Relaxed structures: P63/mmc Sr(0001) on Fm-3m La(111)

3 cells of Sr(0001) on 4 of La(111), with [01-10] along [10-1]; the film is strained by +0.4% and +0.4% in the plane and −0.1% along its normal. The learned potential PET-MAD placed the film on the substrate, for up to three pairs of terminations. DFT then relaxed up to 6 Å on each side of the interface, with the rest of the substrate held and the rest of the film rigid, and the same atoms of each slab alone.

The interface (La16Sr12), relaxed in r2SCAN+rVV10:
28
Lattice="7.4313 0 0 -3.7156 6.4357 0 0 0 35.84" pbc="T T F"
La 1.861 3.208 6.684
La 5.577 3.208 6.684
La 0.003 6.426 6.684
La 3.719 6.426 6.684
La 1.864 1.062 9.478
La 5.58 1.062 9.478
La 0.007 4.279 9.478
La 3.722 4.279 9.478
La 3.659 2.12 12.513
La 0.223 2.085 12.584
La -2.017 5.114 12.603
La 1.73 5.571 12.591
La 5.645 2.837 15.467
La 2.018 3.378 15.492
La -0.308 6.418 15.487
La 3.716 6.383 15.54
Sr 4.935 4.21 18.848
Sr 1.234 2.026 18.864
Sr 1.255 6.357 18.851
Sr 6.192 2.05 22.404
Sr 2.481 4.197 22.399
Sr -1.238 6.341 22.403
Sr 1.247 2.056 25.926
Sr 4.963 4.201 25.926
Sr 1.247 6.346 25.926
Sr 6.205 2.059 29.373
Sr 2.49 4.204 29.373
Sr -1.226 6.349 29.373

The strained slab of P63/mmc Sr(0001) alone (Sr12), relaxed in r2SCAN+rVV10:
12
Lattice="7.4313 0 0 -3.7156 6.4357 0 0 0 24" pbc="T T F"
Sr 1.259 2.029 6.799
Sr 4.975 4.175 6.799
Sr 1.259 6.32 6.799
Sr 6.21 2.019 10.244
Sr 2.494 4.164 10.244
Sr -1.221 6.309 10.244
Sr 1.254 2.024 13.754
Sr 4.969 4.169 13.754
Sr 1.254 6.314 13.754
Sr 6.212 2.026 17.201
Sr 2.496 4.172 17.201
Sr -1.22 6.317 17.201
